Relaxed point defects in SmSrInS3Se (Pnma)

Each is one defect in a periodic cell, named by the atoms that it adds and removes. Nearby atoms may have rearranged, and its site needn't be the most stable one. Unless it was free, the lattice is the bulk crystal's, which may come from another functional.

One In vacancy (In11S36Se12Sm12Sr12, charge -3), relaxed in r2SCAN+rVV10:
83
Lattice="11.6251 0 0 0 11.8292 0 0 0 14.6277" pbc="T T T"
Se 1.678 6.896 0.214
Se 1.739 3.042 0.298
Se 1.74 10.749 0.299
S 4.91 2.946 1.38
S 4.898 6.9 1.396
S 4.911 10.85 1.38
Sr 7.096 0.984 1.483
Sr 7.075 4.917 1.499
Sr 7.076 8.879 1.5
In 10.985 2.895 1.593
In 10.985 10.895 1.594
In 10.983 6.895 1.674
Sm 3.041 0.982 2.186
Sm 3.06 4.908 2.223
Sm 3.06 8.886 2.226
S 0.256 0.98 3.03
S 8.738 2.963 2.985
S 0.193 4.903 3.012
S 8.719 6.899 2.968
S 0.192 8.886 3.01
S 8.738 10.834 2.987
S 6.122 0.983 4.338
S 2.932 2.953 4.319
S 6.111 4.931 4.344
S 2.898 6.9 4.316
S 6.11 8.864 4.345
S 2.931 10.847 4.319
Sm 8.947 0.984 5.02
Sm 8.957 4.919 5.012
Sm 8.957 8.874 5.013
In 5.157 2.949 5.634
In 5.128 6.898 5.637
In 5.156 10.849 5.633
Sr 1.29 0.984 5.793
Sr 1.278 4.919 5.797
Sr 1.278 8.878 5.798
S 10.731 6.897 5.934
S 10.726 2.954 5.956
S 10.726 10.842 5.954
Se 7.521 2.963 7.098
Se 7.525 6.905 7.105
Se 7.52 10.846 7.1
Se 4.127 0.983 7.48
Se 4.122 4.948 7.476
Se 4.119 8.852 7.478
S 0.903 0.985 8.663
S 0.916 4.948 8.699
S 0.915 8.852 8.701
Sr 10.361 6.899 8.846
Sr 10.383 2.97 8.891
Sr 10.382 10.828 8.89
In 6.458 0.985 9.004
In 6.478 4.938 8.967
In 6.478 8.859 8.967
Sm 2.696 6.901 9.596
Sm 2.651 2.906 9.694
Sm 2.655 10.891 9.689
S 5.496 2.987 10.227
S 5.501 10.813 10.229
S 8.693 0.983 10.272
S 8.683 4.937 10.281
S 5.509 6.899 10.267
S 8.683 8.858 10.282
S 2.961 0.983 11.574
S 11.346 2.913 11.669
S 2.902 4.947 11.667
S 11.357 6.903 11.678
S 2.902 8.851 11.668
S 11.341 10.895 11.669
Sm 8.653 2.94 12.392
Sm 8.526 6.898 12.37
Sm 8.651 10.859 12.392
In 0.62 4.831 12.903
In 0.616 8.976 12.896
Sr 4.533 2.917 13.084
Sr 4.558 6.899 13.122
Sr 4.533 10.88 13.084
S 6.749 0.985 13.178
S 6.73 4.91 13.212
S 6.731 8.886 13.214
Se 9.897 4.967 14.437
Se 9.902 8.832 14.44
Se 9.843 0.986 14.555

One In vacancy (In11S36Se12Sm12Sr12, charge -2, atomic moments summing to 0.6 μB), relaxed in r2SCAN+rVV10:
83
Lattice="11.6251 0 0 0 11.8292 0 0 0 14.6277" pbc="T T T"
Se 1.669 6.901 0.223
Se 1.732 3.053 0.299
Se 1.727 10.751 0.287
S 4.901 2.945 1.387
S 4.89 6.9 1.397
S 4.898 10.854 1.387
Sr 7.087 0.985 1.476
Sr 7.063 4.918 1.5
Sr 7.062 8.882 1.5
In 10.986 2.923 1.599
In 10.983 10.882 1.596
In 10.969 6.897 1.678
Sm 3.04 0.987 2.195
Sm 3.064 4.911 2.24
Sm 3.06 8.885 2.238
S 0.239 0.985 3.01
S 8.74 2.956 2.956
S 0.187 4.914 3.024
S 8.71 6.902 2.957
S 0.189 8.882 3.013
S 8.738 10.844 2.956
S 6.129 0.986 4.342
S 2.93 2.954 4.326
S 6.119 4.931 4.349
S 2.903 6.9 4.332
S 6.115 8.868 4.348
S 2.926 10.849 4.323
Sm 8.952 0.985 5.004
Sm 8.968 4.922 4.997
Sm 8.962 8.876 4.999
In 5.159 2.953 5.631
In 5.137 6.899 5.636
In 5.157 10.85 5.627
Sr 1.287 0.985 5.789
Sr 1.278 4.921 5.808
Sr 1.278 8.875 5.802
S 10.724 2.951 5.945
S 10.724 6.899 5.938
S 10.729 10.845 5.931
Se 7.519 2.968 7.108
Se 7.518 6.909 7.119
Se 7.522 10.851 7.101
Se 4.132 0.984 7.488
Se 4.12 4.94 7.493
Se 4.123 8.86 7.494
S 0.906 0.981 8.666
S 0.913 4.937 8.717
S 0.914 8.859 8.712
Sr 10.365 6.9 8.849
Sr 10.372 10.844 8.844
Sr 10.376 2.962 8.866
In 6.473 0.985 8.995
In 6.486 4.928 8.972
In 6.492 8.864 8.965
Sm 2.707 6.896 9.598
Sm 2.687 10.875 9.644
Sm 2.677 2.914 9.657
S 8.706 0.982 10.28
S 5.52 2.971 10.259
S 8.702 4.936 10.292
S 5.533 6.898 10.275
S 8.71 8.877 10.298
S 5.526 10.821 10.251
S 2.921 0.97 11.573
S 11.352 2.931 11.668
S 2.898 4.938 11.665
S 11.367 6.901 11.685
S 2.902 8.851 11.662
S 11.353 10.833 11.651
Sm 8.603 2.938 12.386
Sm 8.524 6.895 12.373
Sm 8.592 10.861 12.391
In 0.636 4.847 12.94
In 0.657 8.932 12.963
Sr 4.508 2.918 13.099
Sr 4.554 6.893 13.121
Sr 4.515 10.87 13.096
S 6.72 0.982 13.187
S 6.719 4.906 13.217
S 6.721 8.881 13.217
Se 9.899 4.966 14.432
Se 9.902 8.851 14.426
Se 9.877 0.993 14.467

One interstitial S atom (In12S37Se12Sm12Sr12, charge -2), relaxed in r2SCAN+rVV10:
85
Lattice="11.6251 0 0 0 11.8292 0 0 0 14.6277" pbc="T T T"
S 2.219 8.833 0.02
Se 1.825 6.316 0.179
Se 1.811 11.387 0.171
Se 1.799 2.955 0.358
S 4.984 2.945 1.433
S 4.969 6.868 1.449
S 4.968 10.862 1.443
Sr 7.136 0.968 1.485
Sr 7.136 4.931 1.484
Sr 7.145 8.862 1.475
In 11.045 6.894 1.626
In 11.047 10.839 1.625
In 11.016 2.936 1.671
Sm 3.204 1.006 2.354
Sm 3.21 4.891 2.364
Sm 3.347 8.867 2.526
S 0.465 8.874 2.906
S 8.764 2.948 2.959
S 0.24 4.905 3.049
S 8.771 6.92 2.975
S 8.778 10.807 2.966
S 0.255 0.98 3.054
S 6.134 0.979 4.335
S 6.141 4.913 4.335
S 6.071 8.86 4.328
S 2.97 2.953 4.434
S 2.966 6.854 4.446
S 2.972 10.88 4.455
Sm 8.985 0.972 4.99
Sm 8.995 4.929 4.975
Sm 8.922 8.864 5.019
In 5.226 2.95 5.652
In 5.216 6.867 5.679
In 5.216 10.853 5.68
Sr 1.273 0.989 5.827
Sr 1.271 4.916 5.822
Sr 1.269 8.868 5.78
S 10.733 2.948 5.941
S 10.741 6.917 5.904
S 10.735 10.817 5.91
Se 7.552 2.946 7.101
Se 7.565 6.895 7.105
Se 7.556 10.841 7.097
Se 4.155 1.002 7.544
Se 4.148 4.925 7.543
Se 4.158 8.876 7.545
S 0.919 1.001 8.704
S 0.914 4.919 8.699
S 0.914 8.881 8.661
Sr 10.369 2.962 8.827
Sr 10.366 6.905 8.8
Sr 10.368 10.85 8.805
In 6.505 1.001 9.004
In 6.503 4.934 9.001
In 6.488 8.873 9.018
Sm 2.747 6.89 9.525
Sm 2.762 10.866 9.515
Sm 2.76 2.964 9.574
S 8.731 0.996 10.284
S 5.59 2.97 10.323
S 8.732 4.931 10.287
S 5.579 6.902 10.32
S 8.726 8.875 10.275
S 5.591 10.856 10.32
S 2.903 8.884 11.444
S 2.917 1.005 11.579
S 2.906 4.926 11.583
S 11.321 6.867 11.599
S 11.302 10.905 11.616
S 11.276 2.961 11.662
Sm 8.437 2.969 12.348
Sm 8.464 10.863 12.344
Sm 8.467 6.89 12.353
In 0.573 8.887 12.689
In 0.646 1.046 12.929
In 0.62 4.891 12.917
S 6.658 0.977 13.221
Sr 4.483 2.965 13.158
S 6.647 4.951 13.22
Sr 4.456 6.964 13.156
S 6.691 8.88 13.224
Sr 4.457 10.795 13.155
Se 9.927 8.88 14.334
Se 9.861 0.998 14.438
Se 9.839 4.945 14.396

One interstitial S atom (In12S37Se12Sm12Sr12, charge -1, atomic moments summing to 0.6 μB), relaxed in r2SCAN+rVV10:
85
Lattice="11.6251 0 0 0 11.8292 0 0 0 14.6277" pbc="T T T"
S 2.196 8.823 -0.001
Se 1.812 6.349 0.206
Se 1.807 11.363 0.197
Se 1.752 2.969 0.299
S 4.967 2.949 1.426
S 4.965 6.877 1.446
S 4.964 10.857 1.443
Sr 7.132 0.972 1.487
Sr 7.132 4.931 1.486
Sr 7.143 8.867 1.482
In 11.033 10.845 1.648
In 10.995 2.946 1.67
In 11.024 6.887 1.655
Sm 3.209 1.004 2.363
Sm 3.218 4.898 2.374
Sm 3.337 8.868 2.52
S 0.436 8.868 2.909
S 0.258 0.989 3.038
S 8.751 2.952 2.963
S 0.247 4.907 3.04
S 8.768 6.92 2.971
S 8.778 10.814 2.965
S 6.123 0.98 4.335
S 6.124 4.92 4.338
S 6.066 8.866 4.322
S 2.965 2.954 4.428
S 2.96 6.857 4.447
S 2.963 10.882 4.45
Sm 8.974 0.979 4.996
Sm 8.981 4.925 4.988
Sm 8.917 8.868 5.032
In 5.22 2.95 5.655
In 5.209 6.879 5.677
In 5.21 10.854 5.677
Sr 1.265 0.994 5.826
Sr 1.264 4.914 5.825
Sr 1.265 8.87 5.786
S 10.723 2.951 5.939
S 10.733 6.916 5.898
S 10.73 10.822 5.902
Se 7.54 2.954 7.113
Se 7.548 6.899 7.103
Se 7.545 10.841 7.101
Se 4.163 0.997 7.543
Se 4.162 4.922 7.54
Se 4.166 8.876 7.53
S 0.923 0.998 8.704
S 0.921 4.921 8.703
S 0.918 8.878 8.667
Sr 10.372 2.961 8.825
Sr 10.368 6.904 8.796
Sr 10.37 10.847 8.799
In 6.506 0.999 9.004
In 6.505 4.93 9.007
In 6.494 8.875 9.016
Sm 2.757 6.892 9.514
Sm 2.765 10.862 9.509
Sm 2.758 2.961 9.567
S 8.731 0.992 10.283
S 5.592 2.966 10.325
S 8.734 4.93 10.286
S 5.585 6.9 10.316
S 8.733 8.874 10.282
S 5.593 10.855 10.315
S 2.915 8.88 11.441
S 2.914 0.997 11.59
S 2.909 4.926 11.59
S 11.315 6.851 11.608
S 11.304 10.916 11.616
S 11.292 2.957 11.658
Sm 8.445 2.963 12.348
Sm 8.473 6.889 12.348
Sm 8.469 10.861 12.342
In 0.58 8.884 12.644
In 0.661 1.041 12.924
In 0.644 4.885 12.906
S 6.669 0.976 13.224
Sr 4.495 2.961 13.15
S 6.663 4.947 13.222
Sr 4.469 6.961 13.152
S 6.713 8.876 13.234
Sr 4.47 10.791 13.153
Se 9.885 1 14.431
Se 9.873 4.931 14.406
Se 9.992 8.875 14.378

One interstitial Se atom (In12S36Se13Sm12Sr12, charge -2), relaxed in r2SCAN+rVV10:
85
Lattice="11.6251 0 0 0 11.8292 0 0 0 14.6277" pbc="T T T"
Se 2.227 8.833 0.015
Se 1.842 6.251 0.187
Se 1.822 11.439 0.179
Se 1.779 2.949 0.364
S 4.982 2.944 1.434
S 4.971 6.869 1.449
S 4.969 10.862 1.446
Sr 7.138 0.963 1.482
Sr 7.136 4.937 1.483
Sr 7.149 8.862 1.463
In 11.049 6.9 1.631
In 11.05 10.832 1.63
In 11.011 2.936 1.679
Sm 3.214 1.003 2.37
Sm 3.224 4.893 2.384
Sm 3.406 8.866 2.619
S 0.491 8.877 2.915
S 8.754 2.949 2.952
S 8.767 6.927 2.977
S 8.776 10.8 2.964
S 0.233 0.976 3.07
S 0.233 4.905 3.057
S 6.139 0.979 4.335
S 6.146 4.912 4.341
S 6.064 8.863 4.327
S 2.97 2.95 4.441
S 2.966 6.84 4.477
S 2.977 10.894 4.486
Sm 8.997 0.97 4.976
Sm 9.009 4.931 4.959
Sm 8.923 8.863 5.02
In 5.23 2.948 5.652
In 5.223 6.865 5.693
In 5.225 10.86 5.694
Sr 1.267 0.994 5.833
Sr 1.265 4.909 5.827
Sr 1.265 8.868 5.789
S 10.727 2.946 5.948
S 10.743 6.918 5.899
S 10.737 10.816 5.904
Se 7.546 2.95 7.11
Se 7.57 6.895 7.1
Se 7.563 10.84 7.092
Se 4.149 4.924 7.548
Se 4.159 8.874 7.547
Se 4.155 1.003 7.552
S 0.915 1.001 8.703
S 0.91 4.921 8.699
S 0.908 8.882 8.661
Sr 10.365 2.962 8.826
Sr 10.36 6.907 8.789
Sr 10.362 10.849 8.794
In 6.503 1.012 9.006
In 6.503 4.925 9.006
In 6.491 8.873 9.014
Sm 2.751 6.892 9.512
Sm 2.765 10.864 9.503
Sm 2.756 2.964 9.573
S 8.729 0.996 10.283
S 5.584 2.97 10.333
S 8.732 4.931 10.285
S 5.587 6.899 10.316
S 8.727 8.877 10.275
S 5.6 10.859 10.315
S 2.905 8.884 11.416
S 2.912 1.002 11.575
S 2.9 4.927 11.576
S 11.307 6.852 11.584
S 11.292 10.924 11.6
S 11.28 2.963 11.654
Sm 8.437 2.968 12.345
Sm 8.454 10.864 12.343
Sm 8.459 6.89 12.35
In 0.534 8.887 12.628
In 0.641 1.052 12.923
In 0.614 4.891 12.91
Sr 4.468 6.952 13.14
Sr 4.467 10.802 13.141
S 6.653 0.984 13.223
Sr 4.471 2.967 13.162
S 6.644 4.944 13.223
S 6.682 8.878 13.215
Se 9.909 8.889 14.325
Se 9.863 1.005 14.428
Se 9.838 4.937 14.381

One interstitial Se atom (In12S36Se13Sm12Sr12, charge -1, atomic moments summing to 0.6 μB), relaxed in r2SCAN+rVV10:
85
Lattice="11.6251 0 0 0 11.8292 0 0 0 14.6277" pbc="T T T"
Se 1.821 6.284 0.204
Se 1.811 11.428 0.198
Se 1.742 2.958 0.31
S 4.966 2.949 1.431
S 4.966 10.861 1.444
Sr 7.134 0.972 1.484
Sr 7.135 4.933 1.483
S 4.967 6.873 1.45
Sr 7.149 8.866 1.471
In 10.993 2.945 1.672
In 11.034 6.891 1.659
In 11.038 10.839 1.654
Sm 3.215 1.005 2.377
Sm 3.221 4.895 2.386
Sm 3.405 8.87 2.61
S 0.461 8.868 2.916
S 8.747 2.952 2.959
S 8.769 6.925 2.97
S 8.775 10.809 2.963
S 0.237 0.987 3.054
S 0.231 4.905 3.055
S 6.125 0.981 4.334
S 6.126 4.918 4.337
S 6.053 8.866 4.322
S 2.966 2.952 4.437
S 2.964 6.842 4.476
S 2.966 10.896 4.482
Sm 8.982 0.976 4.985
Sm 8.988 4.928 4.977
Sm 8.918 8.867 5.028
In 5.224 2.951 5.655
In 5.218 6.871 5.693
In 5.219 10.862 5.693
Sr 1.258 0.999 5.833
Sr 1.259 4.909 5.831
Sr 1.26 8.868 5.794
S 10.717 2.951 5.943
S 10.734 6.918 5.896
S 10.732 10.818 5.9
Se 7.536 2.955 7.12
Se 7.555 6.904 7.099
Se 7.551 10.837 7.095
Se 4.165 1.002 7.549
Se 4.164 4.916 7.547
Se 4.17 8.874 7.531
S 0.919 0.998 8.704
S 0.916 4.92 8.703
S 0.911 8.879 8.667
Sr 10.367 2.96 8.825
Sr 10.363 6.903 8.788
Sr 10.363 10.849 8.792
In 6.506 1.008 9.008
In 6.507 4.922 9.008
In 6.497 8.874 9.016
Sm 2.76 6.89 9.501
Sm 2.769 10.863 9.498
Sm 2.756 2.96 9.566
S 8.73 0.993 10.283
S 5.59 2.966 10.333
S 8.732 4.928 10.285
S 5.591 6.897 10.311
S 8.734 8.874 10.281
S 5.6 10.858 10.312
S 2.919 8.879 11.409
S 2.91 0.996 11.583
S 2.904 4.925 11.582
S 11.299 6.836 11.593
S 11.292 10.928 11.603
S 11.292 2.961 11.653
Sm 8.441 2.963 12.35
Sm 8.466 6.887 12.347
Sm 8.464 10.863 12.341
In 0.549 8.881 12.587
In 0.653 1.047 12.913
In 0.637 4.885 12.9
Sr 4.479 6.951 13.137
Sr 4.477 10.797 13.139
S 6.663 0.978 13.224
Sr 4.483 2.962 13.155
S 6.658 4.942 13.223
S 6.706 8.876 13.225
Se 9.882 1.004 14.424
Se 9.87 4.929 14.396
Se 9.979 8.883 14.374
Se 2.211 8.841 14.623

One interstitial Sr atom (In12S36Se12Sm12Sr13, charge +2), loosely relaxed in r2SCAN+rVV10:
85
Lattice="11.6251 0 0 0 11.8292 0 0 0 14.6277" pbc="T T T"
Se 1.739 3.016 0.24
Se 1.84 11.201 0.289
Se 2.03 6.577 0.417
S 4.988 2.886 1.436
S 4.953 10.804 1.44
Sr 7.16 0.921 1.503
Sr 7.178 4.873 1.516
S 5.058 6.831 1.489
Sr 7.073 8.852 1.556
In 10.997 2.907 1.749
In 10.812 10.963 1.735
In 10.939 6.67 2.019
Sm 3.219 0.95 2.395
Sm 3.304 4.851 2.422
Sm 3.321 8.782 2.386
S 0.399 8.828 2.638
S 0.295 0.945 3.048
S 8.753 2.941 3.049
S 0.381 4.766 3.102
S 8.688 6.89 3.099
S 8.674 10.823 3.135
S 6.057 0.949 4.331
S 6.037 4.902 4.323
S 2.91 6.854 4.426
S 6.003 8.83 4.364
S 2.91 10.801 4.402
S 2.927 2.902 4.467
Sm 8.896 0.983 5.087
Sm 8.88 4.874 5.105
Sm 8.808 8.855 5.143
In 5.187 2.923 5.632
Sr 1.166 8.84 5.622
In 5.144 10.832 5.648
In 5.14 6.846 5.673
Sr 1.239 0.947 5.849
Sr 1.272 4.883 5.896
S 10.701 6.88 5.884
S 10.693 10.792 5.902
S 10.698 2.932 6.019
Se 7.475 2.946 7.119
Se 7.479 6.87 7.128
Se 7.472 10.833 7.131
Se 4.156 0.972 7.554
Se 4.148 4.907 7.566
Se 4.135 8.856 7.564
S 0.926 8.895 8.593
Sr 10.283 6.799 8.743
Sr 10.262 10.989 8.736
S 0.955 0.95 8.755
S 0.948 5.011 8.786
Sr 10.443 2.977 8.905
In 6.459 1.02 9.012
In 6.482 4.879 9.019
In 6.508 8.857 8.958
Sm 2.925 6.83 9.515
Sm 2.925 10.931 9.496
Sm 2.71 2.969 9.633
S 8.806 8.865 10.215
S 8.679 1.062 10.253
S 5.51 2.957 10.337
S 8.704 4.897 10.285
S 5.682 6.897 10.371
S 5.676 10.821 10.373
In 0.378 8.958 10.936
S 2.906 0.963 11.627
S 2.808 8.87 11.575
S 11.378 3.03 11.734
S 2.899 4.961 11.653
S 11.123 11.022 11.745
S 11.167 6.891 11.807
Sm 8.255 10.834 12.223
Sm 8.329 6.894 12.287
Sm 8.491 2.931 12.351
In 0.746 1.096 13.072
In 0.766 4.913 13.126
S 6.679 0.993 13.249
Sr 4.508 2.946 13.177
Sr 4.519 6.837 13.21
S 6.588 8.812 13.194
Sr 4.475 10.844 13.183
S 6.729 4.862 13.264
Sr 0.539 8.775 14.009
Se 9.943 1.311 14.503
Se 9.99 5.312 14.526
Se 9.45 9.5 14.535

One interstitial Sr atom (In12S36Se12Sm12Sr13, charge +3, atomic moments summing to 0.6 μB), loosely relaxed in r2SCAN+rVV10:
85
Lattice="11.6251 0 0 0 11.8292 0 0 0 14.6277" pbc="T T T"
Se 1.737 3.045 0.214
Se 1.754 11.137 0.254
Se 2.418 6.621 0.504
S 4.996 2.862 1.438
S 4.933 10.805 1.429
Sr 7.172 0.91 1.488
Sr 7.209 4.826 1.503
S 5.004 6.824 1.462
Sr 7.081 8.885 1.515
In 10.812 11.013 1.682
In 11.015 2.928 1.77
In 10.852 6.692 2.324
Sm 3.186 0.931 2.371
Sm 3.358 4.79 2.541
Sm 3.336 8.818 2.485
S 0.401 8.826 2.631
S 0.291 0.952 3.047
S 8.759 2.964 3.065
S 0.463 4.765 3.092
S 8.682 10.808 3.125
S 8.554 6.879 3.15
S 6.054 0.939 4.314
S 5.965 4.9 4.286
S 5.941 8.814 4.306
S 2.882 10.828 4.425
S 2.904 2.845 4.492
S 2.893 6.85 4.468
Sm 8.881 0.977 5.078
Sm 8.811 4.857 5.16
Sm 8.761 8.871 5.163
In 5.172 2.898 5.627
In 5.134 10.827 5.633
In 5.121 6.849 5.704
Sr 1.153 8.846 5.661
S 10.682 6.873 5.826
Sr 1.2 0.938 5.863
Sr 1.26 4.861 5.908
S 10.671 10.782 5.896
S 10.676 2.94 6.005
Se 7.451 2.947 7.102
Se 7.467 6.864 7.106
Se 7.447 10.815 7.11
Se 4.152 0.975 7.559
Se 4.147 4.888 7.563
Se 4.128 8.862 7.55
S 0.917 8.908 8.637
Sr 10.31 6.816 8.724
Sr 10.282 10.969 8.733
S 0.958 0.961 8.76
S 0.946 4.995 8.786
Sr 10.44 2.976 8.884
In 6.503 8.866 8.949
In 6.429 1.017 9.005
In 6.493 4.87 8.999
Sm 2.905 6.834 9.491
Sm 2.931 10.936 9.493
Sm 2.73 2.964 9.623
S 8.665 1.043 10.184
S 8.794 8.85 10.188
S 8.718 4.917 10.261
S 5.671 6.886 10.311
S 5.547 2.967 10.361
S 5.676 10.82 10.375
In 0.454 9.017 11.028
S 2.901 0.972 11.632
S 2.864 8.862 11.565
S 11.319 3 11.722
S 2.894 4.954 11.653
S 11.097 11.062 11.719
S 11.235 6.894 11.752
Sm 8.231 10.832 12.163
Sm 8.437 2.888 12.258
Sm 8.406 6.911 12.28
In 0.731 1.085 13.072
In 0.749 4.84 13.057
Sr 4.625 6.822 13.058
S 6.664 0.97 13.232
Sr 4.516 2.953 13.185
S 6.616 8.806 13.178
Sr 4.451 10.832 13.184
S 6.82 4.869 13.28
Sr 0.463 8.553 14.161
Se 9.913 1.423 14.52
Se 9.433 9.596 14.501
Se 10.183 5.58 14.612

One interstitial Sm atom (In12S36Se12Sm13Sr12, charge +3), loosely relaxed in r2SCAN+rVV10:
85
Lattice="11.6251 0 0 0 11.8292 0 0 0 14.6277" pbc="T T T"
Se 1.728 2.953 0.227
Se 1.92 6.607 0.35
Se 1.881 11.12 0.339
S 4.953 2.948 1.444
S 4.965 10.866 1.448
Sr 7.121 0.99 1.528
Sr 7.126 4.91 1.528
S 4.985 6.868 1.454
Sr 7.04 8.872 1.53
In 10.969 2.941 1.704
In 10.801 11.029 1.803
In 10.843 6.666 1.899
Sm 3.221 1.002 2.418
Sm 3.245 4.896 2.428
Sm 3.324 8.858 2.379
S 0.393 8.851 2.463
S 8.749 2.958 3.025
S 0.311 1.02 3.056
S 0.347 4.827 3.076
S 8.66 6.912 3.075
S 8.658 10.828 3.076
S 6.054 0.973 4.348
S 6.045 4.932 4.343
S 2.899 6.896 4.411
S 5.993 8.865 4.356
S 2.898 10.836 4.404
S 2.925 2.946 4.481
Sm 8.896 1.006 5.081
Sm 8.884 4.896 5.089
Sm 8.779 8.868 5.141
In 5.19 2.952 5.649
Sr 1.156 8.866 5.599
In 5.132 6.88 5.673
In 5.132 10.853 5.667
Sr 1.243 0.975 5.872
Sr 1.255 4.923 5.886
S 10.686 6.919 5.86
S 10.682 10.806 5.87
S 10.697 2.954 6.007
Se 7.492 2.961 7.132
Se 7.481 6.898 7.135
Se 7.478 10.85 7.136
Se 4.161 0.992 7.564
Se 4.162 4.919 7.565
Se 4.143 8.871 7.564
S 0.935 8.874 8.582
Sr 10.263 6.786 8.723
Sr 10.262 10.969 8.727
S 0.95 0.917 8.791
S 0.948 5.008 8.797
Sr 10.431 2.964 8.898
In 6.5 1.021 9.027
In 6.505 4.898 9.031
In 6.533 8.871 8.976
Sm 2.946 6.826 9.497
Sm 2.946 10.923 9.494
Sm 2.737 2.96 9.601
S 8.722 1.026 10.303
S 5.548 2.961 10.342
S 8.726 4.904 10.313
S 8.846 8.871 10.257
S 5.691 6.914 10.376
S 5.691 10.831 10.377
In 0.369 8.885 10.903
S 2.922 0.972 11.628
S 2.92 4.942 11.631
S 2.79 8.87 11.609
S 11.352 2.973 11.718
S 11.194 6.891 11.961
S 11.189 10.88 11.951
Sm 8.333 6.926 12.337
Sm 8.313 10.826 12.317
Sm 8.494 2.954 12.368
In 0.784 1.09 13.037
In 0.788 4.837 13.054
Sr 4.53 2.959 13.175
Sr 4.501 6.858 13.181
S 6.541 8.865 13.185
Sr 4.491 10.876 13.179
S 6.701 1.011 13.272
S 6.715 4.9 13.274
Sm 0.579 8.851 14.035
Se 9.989 1.007 14.487
Se 10.004 5.006 14.512
Se 9.502 8.984 14.474

One interstitial Sm atom (In12S36Se12Sm13Sr12, charge +2, atomic moments summing to 0.6 μB), loosely relaxed in r2SCAN+rVV10:
85
Lattice="11.6251 0 0 0 11.8292 0 0 0 14.6277" pbc="T T T"
Se 1.749 2.952 0.265
Se 1.937 6.613 0.345
Se 1.903 11.122 0.329
S 4.958 2.946 1.443
S 4.971 10.863 1.444
Sr 7.121 0.991 1.524
Sr 7.126 4.906 1.526
S 4.988 6.865 1.45
Sr 7.042 8.868 1.526
In 10.965 2.938 1.703
In 10.806 11.028 1.778
In 10.853 6.668 1.867
Sm 3.216 0.998 2.409
Sm 3.236 4.894 2.416
Sm 3.317 8.856 2.373
S 0.388 8.855 2.491
S 8.744 2.955 3.033
S 0.308 1.016 3.058
S 0.341 4.831 3.076
S 8.67 6.909 3.07
S 8.663 10.827 3.073
S 6.05 0.97 4.344
S 6.049 4.931 4.341
S 2.9 6.893 4.412
S 5.997 8.863 4.352
S 2.898 10.833 4.406
S 2.928 2.945 4.475
Sm 8.895 1.005 5.075
Sm 8.888 4.892 5.084
Sm 8.79 8.865 5.136
In 5.192 2.951 5.647
Sr 1.151 8.865 5.597
In 5.136 6.881 5.676
In 5.134 10.849 5.672
Sr 1.248 0.975 5.868
Sr 1.26 4.918 5.882
S 10.693 6.909 5.866
S 10.686 10.813 5.874
S 10.701 2.95 6.012
Se 7.493 2.958 7.132
Se 7.499 6.884 7.116
Se 7.492 10.859 7.119
Se 4.157 0.994 7.567
Se 4.158 4.913 7.565
Se 4.133 8.871 7.558
S 0.945 8.88 8.585
Sr 10.274 6.795 8.731
Sr 10.271 10.965 8.734
S 0.947 0.928 8.781
S 0.949 5.003 8.79
Sr 10.434 2.966 8.906
In 6.496 1.016 9.025
In 6.502 4.9 9.029
In 6.526 8.871 8.977
Sm 2.94 6.828 9.511
Sm 2.939 10.927 9.506
Sm 2.742 2.963 9.611
S 8.719 1.026 10.296
S 5.555 2.96 10.339
S 8.726 4.909 10.307
S 8.845 8.873 10.254
S 5.675 6.906 10.374
S 5.678 10.837 10.378
In 0.321 8.889 10.908
S 2.932 0.977 11.623
S 2.927 4.943 11.627
S 2.765 8.873 11.616
S 11.336 2.969 11.725
S 11.218 6.862 11.971
S 11.205 10.912 11.957
Sm 8.353 6.922 12.343
Sm 8.325 10.833 12.319
Sm 8.5 2.957 12.375
In 0.78 1.101 13.058
In 0.782 4.824 13.075
Sr 4.527 2.963 13.171
Sr 4.499 6.865 13.174
S 6.549 8.863 13.176
Sr 4.491 10.872 13.173
S 6.693 1.01 13.265
S 6.709 4.907 13.266
Sm 0.591 8.855 14.036
Se 9.934 1.027 14.514
Se 9.944 4.982 14.538
Se 9.501 8.991 14.458
